Relaxed surfaces of MoNi2As3 (P-6m2)

Miller indices refer to the conventional cell with roughly a = 3.5 Å, c = 8.3 Å. A slab's termination, or an adsorbate's site, needn't be the most stable one. Unless it was free, the lattice is the bulk crystal's, which may come from another functional.

A (10-10) slab (9 As, 3 Mo and 6 Ni atoms), relaxed in RPBE with the first 10 atoms held:
18
Lattice="3.5841 0 0 0 8.3702 0 0 0 22.8571" pbc="T T F"
As 0 4.185 5.971
Ni 1.792 2.919 7.101
Ni 1.792 5.452 7.101
Mo 1.792 0 7.55
As 0 1.7 8.08
As 0 6.67 8.08
As 1.792 4.185 9.144
Mo 0 0 10.179
Ni 0 2.862 10.179
Ni 0 5.508 10.179
As 1.792 1.626 11.191
As 1.792 6.744 11.191
As 0 4.185 12.443
Mo 1.792 0 13.13
Ni 1.792 2.828 13.238
Ni 1.792 5.542 13.238
As 0 1.437 14.368
As 0 6.933 14.368

A (10-10) slab (9 As, 3 Mo and 6 Ni atoms), relaxed in RPBE with the first 11 atoms held:
18
Lattice="3.5841 0 0 0 8.3702 0 0 0 22.8571" pbc="T T F"
As 0 1.461 5.96
As 0 6.909 5.96
Ni 1.792 2.828 7.122
Ni 1.792 5.543 7.122
Mo 1.792 0 7.166
As 0 4.185 7.921
As 1.792 1.569 9.144
As 1.792 6.801 9.144
Mo 0 0 10.179
Ni 0 2.862 10.179
Ni 0 5.508 10.179
As 1.792 4.185 11.16
As 0 1.698 12.272
As 0 6.672 12.272
Mo 1.792 0 12.802
Ni 1.792 2.925 13.224
Ni 1.792 5.445 13.224
As 0 4.185 14.355

A (10-10) slab with C added as an adsorbate (18 As, 1 C, 6 Mo and 12 Ni atoms), relaxed in RPBE with the first 22 atoms held:
37
Lattice="7.1682 0 0 0 8.3702 0 0 0 22.8571" pbc="T T F"
As 0 1.461 5.96
As 3.584 1.461 5.96
As 0 6.909 5.96
As 3.584 6.909 5.96
Ni 1.792 2.828 7.122
Ni 5.376 2.828 7.122
Ni 1.792 5.543 7.122
Ni 5.376 5.543 7.122
Mo 1.792 0 7.166
Mo 5.376 0 7.166
As 0 4.185 7.921
As 3.584 4.185 7.921
As 1.792 1.569 9.144
As 5.376 1.569 9.144
As 1.792 6.801 9.144
As 5.376 6.801 9.144
Mo 0 0 10.179
Mo 3.584 0 10.179
Ni 0 2.862 10.179
Ni 3.584 2.862 10.179
Ni 0 5.508 10.179
Ni 3.584 5.508 10.179
As 1.817 4.184 11.171
As 5.351 4.184 11.171
As 0 1.791 12.193
As 0 6.578 12.194
As 3.584 1.525 12.394
As 3.584 6.846 12.392
Mo 1.536 0 13.087
Mo 5.632 0 13.087
Ni 1.81 2.926 13.217
Ni 5.358 2.926 13.217
Ni 1.812 5.445 13.215
Ni 5.356 5.445 13.215
As 0 4.188 14.319
As 3.584 4.184 14.342
C 0 8.369 14.282

A (10-10) slab with C added as an adsorbate (18 As, 1 C, 6 Mo and 12 Ni atoms), relaxed in RPBE with the first 20 atoms held:
37
Lattice="7.1682 0 0 0 8.3702 0 0 0 22.8571" pbc="T T F"
As 0 4.185 5.971
As 3.584 4.185 5.971
Ni 1.792 2.919 7.101
Ni 5.376 2.919 7.101
Ni 1.792 5.452 7.101
Ni 5.376 5.452 7.101
Mo 1.792 0 7.55
Mo 5.376 0 7.55
As 0 1.7 8.08
As 3.584 1.7 8.08
As 0 6.67 8.08
As 3.584 6.67 8.08
As 1.792 4.185 9.144
As 5.376 4.185 9.144
Mo 0 0 10.179
Mo 3.584 0 10.179
Ni 0 2.862 10.179
Ni 3.584 2.862 10.179
Ni 0 5.508 10.179
Ni 3.584 5.508 10.179
As 1.804 1.568 11.215
As 5.365 1.568 11.215
As 1.804 6.802 11.216
As 5.364 6.802 11.216
As 0 4.186 12.402
As 3.584 4.183 12.43
Mo 1.776 0 13.237
Mo 5.393 0 13.238
Ni 1.793 2.815 13.257
Ni 5.375 2.815 13.257
Ni 1.796 5.554 13.258
Ni 5.372 5.554 13.258
C 0 8.365 14.276
As 3.584 1.482 14.382
As 3.584 6.891 14.382
As 0 1.939 14.606
As 0 6.422 14.606

A (10-10) slab with O added as an adsorbate (18 As, 6 Mo, 12 Ni and 1 O atoms), relaxed in RPBE with the first 22 atoms held:
37
Lattice="7.1682 0 0 0 8.3702 0 0 0 22.8571" pbc="T T F"
As 0 1.461 5.96
As 3.584 1.461 5.96
As 0 6.909 5.96
As 3.584 6.909 5.96
Ni 1.792 2.828 7.122
Ni 5.376 2.828 7.122
Ni 1.792 5.543 7.122
Ni 5.376 5.543 7.122
Mo 1.792 0 7.166
Mo 5.376 0 7.166
As 0 4.185 7.921
As 3.584 4.185 7.921
As 1.792 1.569 9.144
As 5.376 1.569 9.144
As 1.792 6.801 9.144
As 5.376 6.801 9.144
Mo 0 0 10.179
Mo 3.584 0 10.179
Ni 0 2.862 10.179
Ni 3.584 2.862 10.179
Ni 0 5.508 10.179
Ni 3.584 5.508 10.179
As 1.792 4.185 11.137
As 5.376 4.185 11.163
As 3.586 1.637 12.265
As 7.166 1.636 12.265
As 3.586 6.733 12.265
As 7.166 6.734 12.265
Mo 5.376 0 12.966
Mo 1.793 0 13.223
Ni 1.792 2.95 13.172
Ni 5.376 2.91 13.223
Ni 1.792 5.421 13.172
Ni 5.377 5.46 13.223
As 3.616 4.186 14.33
As 7.138 4.185 14.329
O 1.795 0.001 14.924

A (10-10) slab with O added as an adsorbate (18 As, 6 Mo, 12 Ni and 1 O atoms), relaxed in RPBE with the first 22 atoms held:
37
Lattice="7.1682 0 0 0 8.3702 0 0 0 22.8571" pbc="T T F"
As 0 1.461 5.96
As 3.584 1.461 5.96
As 0 6.909 5.96
As 3.584 6.909 5.96
Ni 1.792 2.828 7.122
Ni 5.376 2.828 7.122
Ni 1.792 5.543 7.122
Ni 5.376 5.543 7.122
Mo 1.792 0 7.166
Mo 5.376 0 7.166
As 0 4.185 7.921
As 3.584 4.185 7.921
As 1.792 1.569 9.144
As 5.376 1.569 9.144
As 1.792 6.801 9.144
As 5.376 6.801 9.144
Mo 0 0 10.179
Mo 3.584 0 10.179
Ni 0 2.862 10.179
Ni 3.584 2.862 10.179
Ni 0 5.508 10.179
Ni 3.584 5.508 10.179
As 1.828 4.185 11.176
As 5.34 4.185 11.176
As 0 1.799 12.177
As 0 6.571 12.178
As 3.584 1.436 12.428
As 3.584 6.934 12.429
Mo 1.432 0 13.153
Mo 5.737 0 13.153
Ni 1.827 2.93 13.226
Ni 5.341 2.93 13.226
Ni 1.828 5.441 13.227
Ni 5.34 5.441 13.227
As 0 4.186 14.315
As 3.584 4.184 14.347
O 0 0 14.496

A (10-10) slab (18 As, 6 Mo and 12 Ni atoms), relaxed in RPBE with the first 22 atoms held:
36
Lattice="7.1682 0 0 0 8.3702 0 0 0 22.8571" pbc="T T F"
As 0 1.461 5.96
As 3.584 1.461 5.96
As 0 6.909 5.96
As 3.584 6.909 5.96
Ni 1.792 2.828 7.122
Ni 5.376 2.828 7.122
Ni 1.792 5.543 7.122
Ni 5.376 5.543 7.122
Mo 1.792 0 7.166
Mo 5.376 0 7.166
As 0 4.185 7.921
As 3.584 4.185 7.921
As 1.792 1.569 9.144
As 5.376 1.569 9.144
As 1.792 6.801 9.144
As 5.376 6.801 9.144
Mo 0 0 10.179
Mo 3.584 0 10.179
Ni 0 2.862 10.179
Ni 3.584 2.862 10.179
Ni 0 5.508 10.179
Ni 3.584 5.508 10.179
As 1.792 4.185 11.162
As 5.376 4.185 11.161
As 0 1.699 12.273
As 3.584 1.699 12.273
As 0 6.671 12.273
As 3.584 6.671 12.273
Mo 1.792 0 12.801
Mo 5.376 0 12.801
Ni 1.792 2.923 13.222
Ni 5.376 2.923 13.222
Ni 1.792 5.447 13.222
Ni 5.376 5.447 13.222
As 0 4.185 14.358
As 3.584 4.185 14.358
